Relaxed surfaces of AgScSe2 (P-3m1)

Miller indices refer to the conventional cell with roughly a = 3.9 Å, c = 6.6 Å. A slab's termination, or an adsorbate's site, needn't be the most stable one. Unless it was free, the lattice is the bulk crystal's, which may come from another functional.

A (10-12) slab (7 Ag, 7 Sc and 14 Se atoms), relaxed in r2SCAN:
28
Lattice="3.8955 0 0 0 9.4583 0 0 0 29.7" pbc="T T F"
Se 1.926 3.972 7.306
Se 1.927 0.378 7.382
Sc 3.874 2.162 7.785
Ag 1.93 6.291 8.372
Se 3.878 7.453 9.786
Ag 1.916 3.83 9.912
Sc 1.929 9.297 9.942
Se 3.878 1.772 10.386
Se 1.936 5.128 12.172
Ag 1.946 2.206 12.493
Sc 3.882 6.972 12.451
Se 1.933 8.853 12.705
Se 3.891 2.665 14.504
Sc 1.941 4.549 14.814
Ag 3.888 9.279 14.814
Se 3.886 6.434 15.124
Se 1.949 0.246 16.923
Ag 1.936 6.893 17.135
Sc 3.894 2.126 17.177
Se 1.946 3.971 17.456
Se 0.003 7.327 19.242
Ag 1.965 5.269 19.716
Sc 1.952 9.26 19.686
Se 0.003 1.646 19.842
Ag 1.951 2.807 21.256
Sc 0.007 6.936 21.843
Se 1.954 8.72 22.246
Se 1.955 5.127 22.323

A (10-11) slab (10 Ag, 10 Sc and 20 Se atoms), relaxed in r2SCAN:
40
Lattice="7.6883 0 0 -1.9738 7.5369 0 0 0 29.933" pbc="T T F"
Se 2.619 6.735 7.999
Se 3.862 3.013 8.288
Ag 4.895 7.308 8.901
Sc 2.75 0.734 9.092
Sc 1.802 4.476 9.052
Se 0.436 2.142 9.239
Se -0.548 5.876 9.263
Ag 5.495 1.936 10.146
Ag 4.768 4.744 10.141
Se 2.205 4.604 11.628
Se 3.203 0.836 11.658
Sc -0.174 6.003 11.945
Sc 0.82 2.217 11.964
Se 6.234 3.641 12.304
Se 5.244 7.417 12.256
Ag 2.784 6.746 13.404
Ag 3.715 3.003 13.502
Se 1.218 2.342 14.644
Se 0.246 6.095 14.639
Sc 5.62 7.504 14.924
Sc 6.589 3.748 15.009
Se 5.276 1.372 15.289
Se 4.275 5.156 15.294
Ag 2.779 0.711 16.431
Ag 1.737 4.505 16.529
Se 0.26 0.074 17.629
Se -0.724 3.835 17.677
Sc 5.675 1.497 17.969
Sc 4.695 5.248 17.988
Se 3.291 2.878 18.275
Se 2.316 6.647 18.305
Ag 1 1.778 19.787
Ag -0.248 6.507 19.792
Se 6.059 1.572 20.694
Se 5.068 5.375 20.67
Sc 3.744 2.98 20.841
Sc 2.719 6.775 20.881
Ag -0.374 3.943 21.032
Se 2.632 0.701 21.645
Se 1.901 4.516 21.934

A (10-13) slab (14 Ag, 14 Sc and 28 Se atoms), relaxed in r2SCAN with the first 18 atoms held:
56
Lattice="7.7911 0 0 1.9478 12.0982 0 0 0 27.8383" pbc="T T F"
Sc 3.896 11.092 12.071
Sc 7.791 11.092 12.071
Se 3.896 0.776 12.739
Se 7.791 0.776 12.739
Ag 3.896 3.631 12.995
Ag 7.791 3.631 12.995
Se 3.896 6.487 13.251
Se 7.791 6.487 13.251
Sc 1.948 8.269 13.919
Sc 5.843 8.269 13.919
Se 3.896 10.052 14.588
Se 7.791 10.052 14.588
Ag 1.948 0.809 14.843
Ag 5.843 0.809 14.843
Se 1.948 3.665 15.099
Se 5.843 3.665 15.099
Sc 3.896 5.447 15.767
Sc 7.791 5.447 15.767
Se 7.784 2.804 7.629
Se 3.888 2.834 7.686
Ag 7.779 0.187 7.781
Sc 1.935 4.444 8.446
Sc 5.842 4.447 8.442
Se 7.784 6.263 8.364
Se 3.887 6.376 8.512
Se 3.915 12.019 9.561
Se 7.77 12.062 9.587
Ag 3.901 8.663 9.704
Sc 3.896 1.725 10.091
Sc 7.777 1.747 10.223
Ag 7.807 7.709 10.418
Se 1.941 3.559 10.911
Se 5.841 3.574 10.912
Ag 2.441 6.29 10.896
Ag 5.378 6.31 10.888
Se 1.933 9.312 11.426
Se 5.863 9.306 11.429
Se 1.962 7.227 16.412
Se 5.824 7.233 16.409
Se 3.898 0.867 16.927
Se 7.798 0.881 16.927
Ag 6.308 10.229 16.95
Ag 9.246 10.249 16.943
Ag 3.879 8.83 17.421
Sc 1.961 2.694 17.615
Sc 5.842 2.716 17.748
Ag 7.785 7.875 18.134
Se 3.916 4.477 18.251
Se 7.772 4.52 18.278
Se 7.799 10.163 19.327
Sc 1.961 12.095 19.392
Sc 5.845 12.092 19.396
Se 3.903 10.276 19.474
Ag 1.96 4.254 20.058
Se 1.954 1.637 20.21
Se 5.851 1.607 20.152
